Relaxed structures: Fm-3m Ca(110) on Pnma YScO3(100)

2 cells of Ca(110) on 1 of YScO3(100), with [001] along [001]; the film is strained by +0.4% and −2.5% in the plane and +1.2% along its normal. The learned potential PET-MAD placed the film on the substrate, for up to three pairs of terminations. DFT then relaxed up to 6 Å on each side of the interface, with the rest of the substrate held and the rest of the film rigid, and the same atoms of each slab alone.

The interface (Ca12O42Sc14Y14), relaxed in r2SCAN+rVV10:
82
Lattice="5.4169 0 0 0 7.8883 0 0 0 44.8" pbc="T T F"
O 3.432 0.138 7.039
O 3.432 3.809 7.038
O 0.574 1.974 7.486
Y 2.796 5.918 7.712
Sc 5.248 0.116 7.896
Sc 5.247 3.831 7.895
Y 2.654 1.975 8.05
O 4.911 5.918 8.049
O 1.573 4.487 8.995
O 1.574 7.346 8.994
O 4.4 0.506 9.643
O 4.399 3.435 9.642
O 1.989 1.973 10.317
Y 0.148 5.917 10.31
Sc 2.673 0.02 10.679
Sc 2.672 3.925 10.68
O 3.386 5.917 10.926
Y 5.303 1.973 11.07
O 1.044 4.484 11.825
O 1.046 7.349 11.825
O 3.734 0.532 12.436
O 3.734 3.413 12.436
O 0.702 1.972 13.212
Y 2.606 5.916 13.174
Sc 0 0 13.538
Sc 0 3.944 13.538
Y 2.811 1.972 13.902
O 4.715 5.916 13.864
O 1.683 4.476 14.639
O 1.683 7.357 14.639
O 4.392 0.532 15.293
O 4.392 3.413 15.293
Y 0.102 5.916 16.031
O 2.006 1.972 16.069
Sc 2.708 0 16.395
Sc 2.708 3.944 16.395
O 3.41 5.916 16.721
Y 5.314 1.972 16.759
O 1.025 4.476 17.497
O 1.025 7.357 17.497
O 3.734 0.532 18.151
O 3.734 3.413 18.151
O 0.702 1.972 18.927
Y 2.606 5.916 18.889
Sc 0 0 19.252
Sc 0 3.944 19.252
Y 2.811 1.972 19.616
O 4.715 5.916 19.578
O 1.683 4.476 20.354
O 1.683 7.357 20.354
O 4.387 0.535 20.983
O 4.386 3.408 20.982
Y 0.122 5.917 21.744
O 2.035 1.972 21.84
Sc 2.735 3.955 22.09
Sc 2.735 7.878 22.09
O 3.418 5.916 22.41
Y 5.296 1.972 22.48
O 1.054 4.468 23.206
O 1.054 7.365 23.206
O 3.828 0.516 23.812
O 3.828 3.428 23.812
O 0.587 1.972 24.642
Y 2.694 5.917 24.597
Sc 0.091 4.029 24.966
Sc 0.091 7.804 24.967
Y 2.679 1.973 25.067
O 4.782 5.917 25.201
O 1.94 4.175 25.851
O 1.94 7.658 25.851
Ca 2.242 3.998 28.002
Ca 2.242 7.838 28.003
Ca 4.914 1.975 29.831
Ca 4.942 5.919 30.052
Ca 2.208 0.021 31.932
Ca 2.208 3.931 31.932
Ca 4.905 1.977 33.931
Ca 4.905 5.921 33.931
Ca 2.197 0.007 35.868
Ca 2.197 3.952 35.868
Ca 4.907 1.978 37.785
Ca 4.907 5.923 37.785

The strained slab of Fm-3m Ca(110) alone (Ca12), relaxed in r2SCAN+rVV10:
12
Lattice="5.4169 0 0 0 7.8883 0 0 0 23.04" pbc="T T F"
Ca 2.387 0.012 6.589
Ca 2.387 3.957 6.588
Ca 5.095 1.983 8.564
Ca 5.095 5.927 8.564
Ca 2.386 0.008 10.509
Ca 2.386 3.952 10.508
Ca 5.094 1.978 12.521
Ca 5.094 5.922 12.521
Ca 2.386 0.008 14.458
Ca 2.386 3.952 14.458
Ca 5.096 1.979 16.375
Ca 5.096 5.923 16.375
